Relaxed crystal structures

Ti2GeO3 (P4/mmm), relaxed in r2SCAN+U:
{"group": "P4/mmm", "cell": {"a": 2.849, "c": 9.556}, "sites": [["Ti", "2g", 0, 0, 0.311], ["Ge", "1a", 0, 0, 0], ["O", "1b", 0, 0, 0.5], ["O", "2h", 0.5, 0.5, 0.2942]]}

Ti2GeO3 (Pmc21), relaxed in r2SCAN+U:
{"group": "Pmc2_1", "cell": {"a": 3.854, "b": 26.159, "c": 6.261}, "sites": [["O", "2a", 0, 0, 0.2528], ["Ti", "2a", 0, 0.0531, 0.0028], ["Ti", "2a", 0, 0.053, 0.5026], ["O", "2b", 0.5, 0.0708, 0.0035], ["O", "2b", 0.5, 0.0707, 0.5029], ["O", "2a", 0, 0.1097, 0.2528], ["O", "2a", 0, 0.1095, 0.7525], ["Ti", "2b", 0.5, 0.1274, 0.2536], ["Ti", "2b", 0.5, 0.1272, 0.7528], ["O", "2b", 0.5, 0.1802, 0.002], ["O", "2b", 0.5, 0.1805, 0.5041], ["Ti", "2b", 0.5, 0.2334, 0.2517], ["Ti", "2b", 0.5, 0.2333, 0.755], ["O", "2a", 0, 0.2504, 0.2501], ["O", "2a", 0, 0.2508, 0.7542], ["O", "2b", 0.5, 0.2908, 0.0074], ["O", "2b", 0.5, 0.2897, 0.499], ["Ti", "2a", 0, 0.3093, 1.0033], ["Ti", "2a", 0, 0.3063, 0.5059], ["O", "2a", 0, 0.3553, 0.75], ["Ge", "2a", 0, 0.3973, 0.2555], ["Ge", "2a", 0, 0.4202, 0.635], ["Ge", "2b", 0.5, 0.4479, 0.1548], ["Ge", "2b", 0.5, 0.4636, 0.7755]]}

Ti2GeO3 (C2), relaxed in r2SCAN+U:
{"group": "C2", "cell": {"a": 55.334, "b": 3.803, "c": 6.143, "beta": 90.28}, "sites": [["Ti", "4c", 0.0949, 0, 0.1095], ["Ti", "4c", 0.0945, 0.935, 0.6278], ["Ti", "4c", 0.1446, 0.9675, 0.1235], ["Ti", "4c", 0.1453, 0.9683, 0.6177], ["Ti", "4c", 0.1812, 0.4686, 0.3707], ["Ti", "4c", 0.181, 0.4688, 0.8727], ["Ti", "4c", 0.232, 0.469, 0.3741], ["Ti", "4c", 0.232, 0.469, 0.8737], ["Ge", "4c", 0.0172, 0.9641, 0.1276], ["Ge", "4c", 0.0177, 0.465, 0.3724], ["Ge", "4c", 0.049, 0.4689, 0.6612], ["Ge", "4c", 0.0529, 0.9719, 0.8993], ["O", "4c", 0.0831, 0.4487, 0.5852], ["O", "4c", 0.091, 0.4915, 0.1273], ["O", "4c", 0.1196, 0.9735, 0.3791], ["O", "4c", 0.1197, 0.9772, 0.8594], ["O", "4c", 0.1536, 0.4686, 0.1206], ["O", "4c", 0.1541, 0.4703, 0.6203], ["O", "4c", 0.1723, 0.969, 0.3693], ["O", "4c", 0.1722, 0.9691, 0.8743], ["O", "4c", 0.2065, 0.4698, 0.6229], ["O", "4c", 0.2066, 0.4698, 0.123], ["O", "4c", 0.2407, 0.9692, 0.3751], ["O", "4c", 0.2407, 0.9692, 0.8747]]}

Ti2GeO3 (Cmc21), relaxed in r2SCAN+U:
{"group": "Cmc2_1", "cell": {"a": 3.855, "b": 78.23, "c": 6.262}, "sites": [["O", "4a", 0, 0, 0.2502], ["Ti", "4a", 0, 0.0177, 0], ["Ti", "4a", 0, 0.0177, 0.5], ["O", "4a", 0, 0.5237, 0.0005], ["O", "4a", 0, 0.5237, 0.5005], ["O", "4a", 0, 0.0366, 0.25], ["O", "4a", 0, 0.0366, 0.75], ["Ti", "4a", 0, 0.5426, 0.2505], ["Ti", "4a", 0, 0.5426, 0.7505], ["O", "4a", 0, 0.5603, 0.0004], ["O", "4a", 0, 0.5603, 0.5003], ["Ti", "4a", 0, 0.578, 0.2506], ["Ti", "4a", 0, 0.578, 0.7504], ["O", "4a", 0, 0.084, 0.2503], ["O", "4a", 0, 0.0839, 0.7497], ["O", "4a", 0, 0.5969, 0.0003], ["O", "4a", 0, 0.597, 0.5007], ["Ti", "4a", 0, 0.1028, -0.0004], ["Ti", "4a", 0, 0.1029, 0.5004], ["O", "4a", 0, 0.1205, 0.2491], ["O", "4a", 0, 0.1206, 0.7512], ["Ti", "4a", 0, 0.1383, 0.4986], ["Ti", "4a", 0, 0.1383, 0.0017], ["O", "4a", 0, 0.644, 0.498], ["O", "4a", 0, 0.6441, 0.0021], ["O", "4a", 0, 0.1575, 0.2544], ["O", "4a", 0, 0.1571, 0.7456], ["Ti", "4a", 0, 0.6637, 0.2515], ["Ti", "4a", 0, 0.6627, 0.7536], ["O", "4a", 0, 0.679, 0.9977], ["Ge", "4a", 0, 0.6933, 0.503], ["Ge", "4a", 0, 0.7006, 0.8832], ["Ge", "4a", 0, 0.2104, 0.4044], ["Ge", "4a", 0, 0.2149, 0.0248], ["Ge", "4a", 0, 0.2403, 0.5205], ["Ge", "4a", 0, 0.2442, 0.8994]]}

Ti2GeO3 (Imm2), relaxed in r2SCAN+U:
{"group": "Imm2", "cell": {"a": 3.163, "b": 3.834, "c": 25.774}, "sites": [["Ti", "2a", 0, 0, 0], ["Ti", "2a", 0, 0, 0.1067], ["Ti", "2a", 0, 0, 0.4243], ["Ti", "2a", 0, 0, 0.6823], ["Ge", "2b", 0, 0.5, 0.2724], ["Ge", "2b", 0, 0.5, 0.8046], ["O", "2b", 0, 0.5, 0.1266], ["O", "2b", 0, 0.5, 0.4446], ["O", "2b", 0, 0.5, 0.5553], ["O", "2b", 0, 0.5, 0.6658], ["O", "2b", 0, 0.5, 0.8753], ["O", "2b", 0, 0.5, 0.9834]]}

Ti2GeO3 (C2/m), relaxed in r2SCAN+U:
{"group": "C2/m", "cell": {"a": 53.93, "b": 3.831, "c": 6.154, "beta": 93.28}, "sites": [["Ti", "4i", 0.0869, 0, 0.2935], ["Ti", "4i", 0.0895, 0, 0.7948], ["Ti", "4i", 0.2153, 0, 0.3576], ["Ti", "4i", 0.2153, 0, 0.8576], ["Ti", "4i", 0.3229, 0, 0.4108], ["Ti", "4i", 0.3229, 0, 0.9124], ["Ti", "4i", 0.3752, 0, 0.441], ["Ti", "4i", 0.3752, 0, 0.935], ["Ge", "4i", 0.0462, 0, 0.5656], ["Ge", "4i", 0.0462, 0, 0.981], ["Ge", "4i", 0.4784, 0, 0.5449], ["Ge", "4i", 0.4784, 0, 0.9334], ["O", "4i", 0.1164, 0, 0.0626], ["O", "4i", 0.1164, 0, 0.5541], ["O", "4i", 0.1856, 0, 0.0922], ["O", "4i", 0.1856, 0, 0.5932], ["O", "4i", 0.2337, 0, 0.117], ["O", "4i", 0.2337, 0, 0.6166], ["O", "4i", 0.2953, 0, 0.1478], ["O", "4i", 0.2954, 0, 0.6478], ["O", "4i", 0.3494, 0, 0.1749], ["O", "4i", 0.349, 0, 0.6747], ["O", "4i", 0.4029, 0, 0.2018], ["O", "4i", 0.4042, 0, 0.7027]]}
